Relaxed structures: amorphous Si29S71

A learned potential made each cell by melting and quenching, and DFT then relaxed it at 0 K.

A cell of the glass, with its volume free (71 S and 29 Si atoms), relaxed in r2SCAN+rVV10:
100
Lattice="14.2617 0 0 0 14.2617 0 0 0 14.2617" pbc="T T T"
S 4.144 9.201 0.15
S 3.481 11.077 0.505
S 12.696 13.352 0.545
S 13.36 9.314 0.604
S 3.793 2.385 1.05
S 7.054 2.514 1.225
S 6.715 6.022 1.511
S 0.174 13.033 1.577
S 10.07 4.662 1.752
S 9.627 8.016 1.799
S 9.323 0.107 1.913
S 6.815 10.328 1.923
S 5.433 13.696 1.93
Si 5.405 1.546 2.183
S 12.151 2.164 2.2
Si 8.692 6.173 2.341
Si 14.248 9.836 2.485
S 10.338 10.966 2.491
S 1.976 9.142 2.793
Si 8.664 9.657 2.758
S 0.824 3.482 3.103
S 13.942 11.832 3.178
Si 10.621 1.137 3.253
Si 9.751 12.835 3.323
S 2.366 0.361 3.824
Si 13.141 3.087 3.857
Si 10.157 4.356 3.854
S 13.235 8.609 3.927
S 5.562 2.121 4.2
S 11.379 13.741 4.346
S 9.532 2.437 4.548
S 8.688 5.796 4.451
Si 1.001 8.255 4.472
Si 1.313 2.055 4.614
S 12.121 4.809 4.6
S 8.102 12.626 4.636
S 1.641 6.265 4.846
S 8.048 9.184 4.768
Si 3.866 1.153 5.099
S 13.643 1.736 5.443
Si 8.809 10.931 5.725
S 4.799 7.604 5.778
S 2.721 2.675 6.077
S 10.914 10.648 6.057
S 4.951 13.94 6.204
Si 2.747 7.327 6.335
S 1.605 9.123 6.342
S 3.682 12.351 6.561
S 5.679 4.283 6.853
Si 5.044 6.238 7.38
S 9.092 4.217 7.472
S 8.208 11.259 7.745
Si 10.347 11.413 7.957
S 11.265 13.361 8.006
S 8.151 0.763 8.088
S 3.037 6.245 8.142
Si 7.187 4.732 8.282
Si 2.996 12.798 8.537
S 1.563 0.09 8.583
S 6.643 6.753 8.71
Si 8.816 2.632 8.879
S 3.796 9.82 8.907
Si 9.841 0.109 9.196
S 2.121 11.005 9.282
S 3.693 2.818 9.604
S 0.281 3.587 9.561
S 11.007 10.274 9.628
S 10.585 1.999 9.874
S 4.481 13.606 9.856
Si 2.986 0.84 10.007
S 7.249 3.513 10.024
S 10.12 6.015 10.326
S 13.604 6.926 10.555
S 4.801 9.51 10.636
Si 1.972 3.164 10.804
S 9.221 13.101 10.788
Si 14.224 4.961 11.144
Si 10.95 11.866 11.069
S 12.822 12.881 11.279
S 4.072 7.799 11.519
Si 11.857 6.254 11.566
S 1.936 1.274 11.817
S 1.862 4.827 12.12
Si 9.276 6.375 12.249
S 12.592 4.426 12.385
S 7.399 7.328 12.511
S 5.757 0.986 12.732
S 5.341 4.51 12.974
S 2.829 8.369 13.036
S 10.76 11.035 13.018
S 10.951 7.409 13.095
S 8.824 4.506 13.189
Si 12.692 11.922 13.193
S 4.035 12.379 13.237
S 14.247 10.468 13.378
Si 7.063 5.566 13.703
S 7.598 12.588 13.801
Si 5.489 2.67 14.056
Si 5.664 13.523 14.051
S 7.203 10.609 14.17

A cell of the glass, with its volume free (71 S and 29 Si atoms), relaxed in r2SCAN+rVV10:
100
Lattice="14.205 0 0 0 14.205 0 0 0 14.205" pbc="T T T"
Si 9.847 12.479 0.039
Si 4.487 4.116 0.842
S 6.603 3.762 1.079
S 8.017 12.548 1.164
S 11.598 12.882 1.166
Si 3.915 12.912 1.296
S 9.488 1.52 1.639
S 11.527 4.345 1.664
S 1.844 12.871 1.745
S 4.811 11.036 1.816
S 0.505 3.647 1.938
S 5.082 0.372 1.982
S 12.713 9.974 2.182
Si 10.882 0.175 2.504
S 3.821 4.466 2.836
S 7.699 9.157 2.845
Si 12.811 3.145 2.873
S 13.753 6.844 3.028
S 12.722 1.045 3.182
Si 8.543 12.159 3.191
Si 12.024 5.642 3.283
Si 2.029 3.423 3.381
S 9.377 10.214 3.415
Si 12.331 8.351 3.506
S 10.564 7.15 3.611
S 1.642 9.846 3.695
Si 1.884 11.956 3.673
S 2.322 1.386 3.901
Si 5.114 11.344 3.912
Si 13.815 10.493 3.957
S 9.951 13.459 4.175
S 6.545 6.483 4.396
S 6.845 12.489 4.455
S 14.185 12.509 4.502
S 12.454 4.138 4.743
Si 6.813 8.57 4.736
S 3.597 12.617 4.763
S 9.347 2.878 5.05
S 4.901 9.515 4.977
S 1.725 4.232 5.337
S 12.616 9.417 5.332
S 7.574 2.045 5.465
Si 2.438 2.283 5.813
S 5.333 5.986 6.018
S 7.918 9.099 6.513
S 4.356 2.276 6.734
S 8.11 0.718 6.983
S 10.193 3.07 7.081
S 8.883 7.385 7.144
S 1.335 1.189 7.279
S 6.598 5.049 7.311
S 0.489 8.007 7.486
S 1.665 11.306 7.753
S 8.701 2.316 8.183
Si 3.204 1.365 8.285
S 12.422 12.781 8.319
S 7.558 6.503 8.423
S 3.669 8.539 8.641
Si 1.706 9.338 8.592
S 4.137 13.699 8.683
S 0.006 3.616 8.937
S 11.587 9.454 8.895
Si 13.427 8.367 9.175
S 4.685 10.26 9.219
Si 2.54 12.423 9.343
Si 11.585 11.405 9.72
S 12.34 6.645 9.755
S 3.37 2.696 9.99
S 9.472 11.74 10.038
Si 13.31 13.473 10.132
S 12.212 1.096 10.331
S 1.223 13.803 10.333
Si 13.612 5.084 10.368
Si 1.442 3.402 10.508
S 0.656 9.227 10.472
S 3.548 11.097 10.725
S 9.042 8.357 11.094
S 1.342 5.443 11.211
S 5.438 7.604 11.328
S 12.727 11.904 11.448
S 12.163 4.264 11.712
Si 9.031 10.411 11.657
S 6.329 4.408 11.82
Si 12.915 2.296 11.947
S 0.802 2.198 12.185
Si 7.197 8.449 12.173
S 7.002 10.579 12.312
S 9.609 13.937 12.7
S 6.539 1.112 12.943
S 9.234 3.217 12.92
Si 5.796 6.19 12.876
Si 7.131 3.114 13.306
S 10.3 10.569 13.384
S 3.91 13.34 13.407
Si 10.127 1.486 13.809
S 12.259 1.67 13.868
S 7.354 7.211 13.916
S 3.493 2.586 13.961
S 4.05 5.96 14.061
Si 4.812 0.914 14.151

A cell of the glass, with its volume free (71 S and 29 Si atoms), relaxed in r2SCAN+rVV10:
100
Lattice="14.1035 0 0 0 14.1035 0 0 0 14.1035" pbc="T T T"
S 4.889 8.432 0.227
Si 9.85 8.461 0.516
Si 8.731 11.767 0.512
S 0.509 1.404 0.972
S 11.138 1.364 0.996
S 5.089 4.994 1.01
S 11.817 9.125 1.031
S 9.296 6.524 1.204
S 8.281 9.778 1.158
S 3.964 0.979 1.363
Si 10.789 13.397 1.412
Si 4.845 6.96 1.756
Si 12.887 0.994 2.17
S 4.171 11.525 2.167
S 8.848 13.046 2.227
Si 2.138 1.491 2.377
S 12.524 13.024 2.598
Si 3.939 13.551 2.819
S 2.068 3.514 3.043
S 12.294 6.186 2.987
Si 12.07 8.305 2.987
S 9.704 3.485 3.11
S 6.441 7.296 3.123
Si 10.173 6.495 3.162
S 3.214 7.109 3.163
S 13.682 9.517 3.653
S 2.066 14.01 3.788
S 12.986 2.201 3.919
S 10.215 8.436 4.061
Si 5.034 11.478 4.137
S 5.523 13.561 4.235
S 9.12 5.073 4.321
Si 4.889 6.644 4.423
Si 10.938 2.367 4.51
S 5.143 4.522 4.678
S 6.707 10.359 4.824
Si 3.114 3.882 4.887
S 9.908 0.548 4.987
S 0.3 8.517 5.33
S 3.53 10.625 5.396
S 1.954 5.332 5.922
Si 5.22 9.612 6.185
S 3.07 2.289 6.321
S 11.039 3.256 6.43
S 5.001 7.485 6.368
S 12.965 8.68 6.735
S 12.007 6.809 6.779
Si 9.936 1.484 6.893
S 13.936 14.07 7.131
S 7.888 1.999 7.341
S 12.118 13.117 7.25
Si 2.011 3.785 7.402
S 4.654 13.397 7.388
S 0.033 3.319 8.007
S 7.832 12.694 8.153
S 5.586 9.944 8.26
S 10.873 0.217 8.375
Si 5.839 12.057 8.53
S 1.896 11.684 8.714
Si 12.43 6.634 8.86
S 8.921 11.101 8.916
Si 0.713 13.444 8.994
Si 3.435 13.11 9.11
S 2.803 4.359 9.311
S 0.398 6.629 9.323
Si 7.833 2.525 9.386
S 11.52 4.829 9.51
S 2.248 0.703 9.594
Si 0.698 4.522 9.635
S 11.302 8.27 9.631
S 5.78 2.3 9.931
S 8.342 4.522 10.002
S 13.272 13.138 10.436
S 4.951 12.446 10.451
S 9.227 1.469 10.611
S 0.026 9.808 10.804
S 9.395 11.57 10.807
S 14.092 3.72 11.502
Si 12.25 4.829 11.504
S 3.366 9.237 11.489
Si 9.044 3.337 11.647
S 5.585 5.62 11.619
Si 5.836 3.489 11.711
Si 11.623 8.227 11.736
S 7.716 10.934 11.919
S 12.574 10.101 12.132
Si 1.588 10.189 12.191
S 1.97 12.31 12.324
S 0.161 13.285 12.274
S 12.853 6.649 12.456
S 9.649 8.284 12.498
S 3.985 3.02 12.684
S 10.733 3.987 12.772
S 7.475 3.082 13.07
Si 4.221 5.084 13.175
S 2.377 6.146 13.159
S 7.237 12.444 13.222
Si 3.036 8.169 13.309
S 10.659 12.162 13.787
S 1.347 9.22 14.078

A cell of the glass, with its volume free (71 S and 29 Si atoms), relaxed in r2SCAN+rVV10:
100
Lattice="14.2899 0 0 0 14.2899 0 0 0 14.2899" pbc="T T T"
S 12.122 5.417 0.011
S 10.44 1.762 0.126
Si 13.67 9.662 0.078
S 11.635 9.015 0.224
S 0.999 4.383 0.428
S 8.529 12.885 0.652
Si 2.961 5.177 0.766
S 7.711 7.202 0.797
S 0.332 7.883 0.783
Si 12.588 7.252 0.985
S 6.757 1.349 1.106
Si 12.689 12.578 1.246
S 4.453 3.773 1.322
S 6.737 13.578 1.311
S 13.392 0.287 1.444
S 0.022 11.202 1.402
Si 11.52 4.892 2.007
Si 10.637 2.328 2.189
S 9.527 4.163 2.303
S 3.065 6.405 2.527
S 12.551 3.15 2.678
S 11.291 11.991 2.739
S 11.983 6.726 2.972
Si 4.288 4.786 3.195
S 9.778 0.912 3.518
Si 11.23 13.701 3.995
S 6.153 5.268 4.117
S 13.112 0.222 4.561
S 3.484 3.541 4.738
S 5.481 9.694 4.949
S 6.798 2.08 5.085
S 2.03 10.13 5.117
S 5.953 13.081 5.139
S 12.902 9.628 5.378
Si 5.484 3.739 5.463
S 0.92 6.885 5.59
S 9.639 8.364 5.6
S 10.594 12.863 5.846
Si 0.515 8.929 6.043
Si 3.774 9.55 6.252
Si 5.964 11.26 6.304
Si 6.202 0.49 6.394
Si 12.427 13.763 6.423
Si 11.472 8.644 6.665
S 3.891 7.608 7.149
S 7.917 11.198 7.167
S 12.427 6.84 7.284
S 13.945 12.557 7.312
S 4.419 1.074 7.42
Si 8.86 9.292 7.367
S 5.582 4.453 7.47
Si 1.821 7.158 7.505
S 4.339 11.076 7.663
S 7.636 0.09 7.919
S 12.12 0.911 7.947
S 9.555 5.018 8.052
S 0.829 8.93 8.168
S 10.727 9.855 8.259
Si 5.463 2.581 8.513
S 7.523 8.029 8.454
S 1.858 5.45 8.76
Si 11.329 5.894 8.832
Si 13.521 13.908 8.885
S 7.443 1.88 8.968
Si 8.695 6.479 9.357
S 12.682 4.358 9.484
S 0.829 0.687 9.779
S 4.316 3.13 10.202
Si 0.252 5.168 10.184
S 10.479 7.102 10.367
S 2.321 11.31 10.46
S 7.218 5.571 10.615
S 12.781 12.86 10.575
S 4.243 1.243 11.165
S 1.171 3.629 11.341
S 5.54 12.157 11.281
S 4.578 8.754 11.407
S 8.582 4.276 11.542
Si 14.081 14.263 11.509
S 0.093 6.645 11.721
Si 3.967 10.771 11.705
S 7.941 9.487 11.855
S 13.991 10.185 12.339
S 12.977 1.574 12.395
Si 1.406 11.482 12.38
Si 7.053 11.322 12.557
Si 1.315 5.197 12.765
Si 6.159 8.849 12.857
S 8.403 12.931 12.867
S 1.072 13.499 12.995
S 4.397 1.662 13.096
S 3.233 6.045 13.132
S 6.515 1.78 13.443
S 8.483 4.583 13.522
S 3.013 10.92 13.631
S 11.706 12.749 13.659
S 9.177 6.539 13.862
S 6.01 7.037 13.936
Si 12.124 0.534 14.029
S 6.088 10.478 14.257

A cell of the glass, with its volume free (71 S and 29 Si atoms), relaxed in r2SCAN+rVV10:
100
Lattice="14.2274 0 0 0 14.2274 0 0 0 14.2274" pbc="T T T"
S 7.665 5.257 0.071
S 0.795 0.091 0.254
S 0.768 4.628 0.29
Si 4.988 11.448 0.331
S 4.142 13.407 0.273
S 5.549 2.495 0.442
S 1.517 11.033 0.843
Si 7.286 3.476 1.197
Si 2.257 13.017 1.177
S 8.815 1.979 1.353
S 2.673 7.888 1.444
S 0.142 1.058 1.993
Si 8.021 5.999 2.021
Si 2.745 9.888 2.15
S 10.112 6.353 2.167
S 4.736 10.638 2.282
S 7.323 7.904 2.709
S 7.231 4.351 3.139
S 5.797 0.97 3.299
S 3.457 3.5 3.299
S 10.485 9.661 3.26
S 2.319 13.441 3.275
S 0.253 13.759 3.316
Si 9.34 7.865 3.434
S 8.291 12.796 3.388
Si 2.519 7.527 3.548
S 12.265 8.664 3.66
S 1.118 5.977 3.954
S 11.204 0.456 4.054
S 2.097 9.539 4.159
S 4.231 6.709 4.527
Si 4.587 2.187 4.561
S 11.785 5.06 4.577
Si 6.831 13.814 4.588
Si 2.899 5.046 4.693
Si 9.614 13.539 4.911
S 13.882 2.467 5.211
S 5.311 12.481 5.308
S 9.202 7.256 5.496
S 12.494 8.396 5.694
Si 12.316 1.124 5.777
S 3.17 1.174 5.787
S 12.446 12.108 5.79
Si 11.218 6.669 5.852
S 8.16 0.459 6.002
S 5.642 3.237 6.101
Si 12.54 3.84 6.146
S 10.444 12.003 6.197
S 2.461 4.508 6.726
S 13.092 13.698 6.915
S 11.158 2.441 6.989
Si 3.745 2.821 7.008
Si 5.773 12.196 7.367
S 7.689 11.303 7.533
S 13.268 5.149 7.675
S 11.327 5.914 7.862
S 2.32 13.504 8.078
S 4.301 10.888 8.268
S 5.882 14.105 8.338
S 5.365 9.143 8.705
Si 3.929 0.284 9.036
S 3.694 2.418 9.08
Si 7.199 10.092 9.214
S 9.237 0.492 9.262
S 8.255 2.327 9.311
S 8.731 8.615 9.328
S 12.191 11.209 9.644
Si 1.927 12.971 10.112
S 11.041 0.521 10.218
S 1.519 10.904 10.288
S 12.381 8.02 10.384
S 7.093 11.477 10.824
Si 13.856 11.697 10.901
S 0.111 13.763 10.919
S 3.649 13.812 11.033
Si 11.901 9.877 11.285
Si 7.792 2.487 11.391
S 6.228 3.952 11.388
Si 8.92 8.366 11.448
S 12.666 4.77 11.659
S 9.646 6.392 11.786
S 10.789 13.473 11.802
S 1.514 6.369 11.887
Si 11.744 6.664 11.905
S 7.483 0.645 12.413
S 9.554 3.144 12.381
S 10.091 9.862 12.405
S 3.024 3.029 12.453
S 7.042 8.303 12.451
Si 6.438 10.345 12.497
S 13.262 10.716 12.688
S 4.349 10.245 12.91
Si 14.027 5.753 13.004
Si 4.924 3.762 13.086
Si 2.424 4.946 13.178
Si 9.125 1.432 13.55
S 10.847 0.18 13.66
S 4.324 5.681 13.797
S 12.68 7.235 13.75
S 7.081 11.53 14.164

A cell of the glass, with its volume free (71 S and 29 Si atoms), relaxed in r2SCAN+rVV10:
100
Lattice="14.2968 0 0 0 14.2968 0 0 0 14.2968" pbc="T T T"
S 7.088 9.049 0.186
S 7.764 12.638 0.184
S 10.307 6.501 0.35
S 13.575 13.544 0.345
S 13.062 4.295 0.79
Si 10.953 4.568 0.956
S 4.299 13.11 1.02
S 3.817 9.647 1.293
Si 7.655 10.798 1.259
S 0.583 10.851 1.345
S 13.141 11.984 1.555
S 9.666 10.294 1.672
Si 4.574 11.391 2.267
S 1.92 3.238 2.577
Si 12.807 3.742 2.84
S 10.697 4.013 2.997
S 6.537 11.075 3.038
S 13.161 1.644 3.147
S 1.647 14.05 3.295
S 10.251 13.068 3.612
Si 0.935 1.704 3.695
Si 10.088 10.941 3.659
S 5.196 0.303 3.776
S 11.918 9.899 3.985
S 3.469 11.511 4.082
S 13.733 5.163 4.154
Si 1.337 4.219 4.386
Si 3.404 13.621 4.467
S 2.911 5.564 4.85
S 10.449 6.958 5.023
S 7.873 2.092 5.17
S 8.934 10.192 5.28
S 13.029 13.306 5.316
S 0.372 9.087 5.367
Si 5.953 1.232 5.538
Si 10.711 9.028 5.53
S 10.966 13.539 5.489
S 1.099 2.519 5.662
S 4.552 2.82 5.749
S 7.141 5.618 5.824
Si 9.096 6.183 6.49
S 2.707 13.812 6.469
Si 7.786 3.714 6.599
Si 13.569 10.148 6.844
Si 2.655 6.008 6.918
S 13.717 12.282 6.946
S 9.787 4.245 7.097
S 3.287 8.037 7.072
S 6.182 14.097 7.108
Si 1.179 8.258 7.16
S 11.677 9.355 7.391
S 0.607 6.206 7.458
Si 4.721 3.144 7.815
Si 4.232 14.182 7.922
S 9.235 7.678 8.012
S 6.424 9.565 8.01
S 6.777 3.122 8.392
S 3.653 4.887 8.425
S 0.401 9.608 8.597
S 3.553 11.008 8.786
S 3.757 1.666 9.007
S 9.397 12.967 9.011
Si 7.453 8.092 9.108
S 12.926 3.029 9.335
S 4.926 9.781 9.509
S 3.946 12.9 9.59
S 6.447 6.308 9.668
S 12.53 13.945 9.706
S 7.719 13.262 10.21
S 9.757 1.948 10.278
Si 11.871 1.54 10.459
Si 10.951 12.738 10.508
S 1.851 7.136 10.683
S 11.262 10.617 10.668
S 8.034 8.737 11.054
S 9.65 5.63 11.193
Si 13.543 3.623 11.295
Si 7.766 6.622 11.314
Si 8.801 0.386 11.385
S 12.971 5.659 11.672
S 1.327 3.826 11.753
Si 0.76 5.869 12.008
S 5.701 0.173 12.411
S 12.642 2.033 12.395
S 1.901 10.211 12.423
S 10.336 13.552 12.375
Si 2.326 8.126 12.501
S 5.176 11.203 12.548
S 4.451 7.898 12.704
S 11.211 10.246 12.708
S 7.414 1.273 12.788
S 13.848 12.565 12.803
Si 9.202 5.32 13.246
S 7.126 5.849 13.187
S 12.885 9.167 13.161
Si 0.138 10.631 13.55
S 1.218 6.894 13.849
Si 5.774 12.806 13.791
Si 5.102 9.541 13.884
S 9.698 3.393 13.978
